Relaxed point defects in Ru2Ge3 (Pbcn)

Each is one defect in a periodic cell, named by the atoms that it adds and removes. Nearby atoms may have rearranged, and its site needn't be the most stable one. Unless it was free, the lattice is the bulk crystal's, which may come from another functional.

One interstitial Ni atom (Ge48NiRu32), relaxed in LDA with the lattice free:
81
Lattice="-0.0125 9.1795 5.67 0.0189 -9.1912 5.6891 11.3468 -0.0134 -5.6732" pbc="T T T"
Ru 11.309 0.1 -4.201
Ge 10.508 2.417 -3.307
Ge 9.353 -0.191 -2.646
Ge 6.528 1.234 -2.373
Ge 10.048 -3.74 -2.275
Ru 8.545 -2.117 -1.471
Ru 5.603 -0.946 -1.547
Ru 11.317 -5.664 -1.351
Ru 8.517 2.233 -1.42
Ru 11.32 3.541 -1.357
Ge 7.276 -4.037 -0.643
Ge 4.381 0.969 -0.58
Ge 10.499 1.205 -0.493
Ge 7.697 -0.123 -0.294
Ge 1.963 -0.676 0.147
Ge 9.355 3.824 0.209
Ge 9.407 -5.451 0.296
Ni 6.716 -2.134 0.351
Ge 4.553 -1.995 0.429
Ge 10.043 -1.861 0.546
Ge 6.507 2.432 0.485
Ge 10.054 7.32 0.578
Ru 8.538 -7.766 1.425
Ru 5.674 -4.544 1.373
Ru 8.572 -3.499 1.45
Ru 2.813 -3.221 1.435
Ru 5.669 0.167 1.354
Ru 2.82 1.164 1.417
Ru 8.5 1.415 1.415
Ru 5.624 4.707 1.373
Ru 8.505 5.734 1.419
Ru 11.295 0.086 1.475
Ge 4.363 -6.413 2.285
Ge 0.88 -2.132 2.345
Ge 10.488 2.425 2.338
Ge 4.374 2.74 2.268
Ge 6.941 7.318 2.272
Ge 6.982 -1.896 2.468
Ge 7.681 3.748 2.532
Ge 7.685 -5.38 2.641
Ge 3.674 -0.718 2.666
Ge 1.989 -4.769 3.08
Ge 9.331 -0.187 3.059
Ge 2.015 4.437 3.072
Ge 4.785 -3.396 3.293
Ge 6.531 1.185 3.338
Ge 10.064 -3.708 3.426
Ge 1.309 0.904 3.401
Ge 4.84 5.805 3.377
Ru 5.714 -5.64 4.22
Ru 5.617 -1.037 4.235
Ru 5.713 3.501 4.197
Ru 2.834 -6.675 4.266
Ru 2.833 -2.355 4.264
Ru 8.529 -2.108 4.308
Ru 0.039 -1.038 4.307
Ru 8.512 2.217 4.252
Ru 2.839 2.504 4.255
Ru 2.815 6.84 4.251
Ge 7.006 -3.738 5.137
Ge 4.37 0.918 5.129
Ge 0.859 -3.38 5.195
Ge 10.489 1.184 5.182
Ge 0.86 5.805 5.19
Ge 3.682 -4.752 5.466
Ge 7.677 -0.188 5.486
Ge 3.713 4.398 5.477
Ge 1.993 -0.76 5.892
Ge 4.822 -2.167 6.186
Ge 6.507 2.407 6.195
Ge 1.325 2.784 6.235
Ge 1.338 -6.401 6.255
Ru 5.705 0.099 7.034
Ru 2.839 -3.171 7.112
Ru 2.823 1.157 7.094
Ru 0.027 4.698 7.147
Ru 0.063 -4.488 7.17
Ge 0.848 -2.149 8.014
Ge 3.653 -0.783 8.265
Ge 1.293 0.907 9.059
Ru 0.03 -1.049 9.987
